Relaxed crystal structures

NaLiBe2As2 (P-3m1), relaxed in r2SCAN:
{"group": "P-3m1", "cell": {"a": 3.787, "c": 8.247}, "sites": [["Li", "1a", 0, 0, 0], ["Na", "1b", 0, 0, 0.5], ["Be", "2d", "1/3", "2/3", 0.2221], ["As", "2d", "1/3", "2/3", 0.7703]]}

K3BAs2 (Immm), relaxed in r2SCAN:
{"group": "Immm", "cell": {"a": 5.238, "b": 7.858, "c": 9.281}, "sites": [["K", "2a", 0, 0, 0], ["K", "4j", 0.5, 0, 0.3045], ["B", "2c", 0.5, 0.5, 0], ["As", "4h", 0, 0.2373, 0.5]]}

KLiBe2As2 (P-3m1), relaxed in r2SCAN:
{"group": "P-3m1", "cell": {"a": 3.822, "c": 8.947}, "sites": [["K", "1a", 0, 0, 0], ["Li", "1b", 0, 0, 0.5], ["Be", "2d", "1/3", "2/3", 0.3024], ["As", "2d", "1/3", "2/3", 0.7094]]}

KLiBe2As2 (P63/mmc), relaxed in r2SCAN:
{"group": "P6_3/mmc", "cell": {"a": 3.819, "c": 17.928}, "sites": [["Li", "2a", 0, 0, 0], ["K", "2b", 0, 0, 0.25], ["Be", "4f", "1/3", "2/3", 0.0988], ["As", "4f", "1/3", "2/3", 0.6047]]}
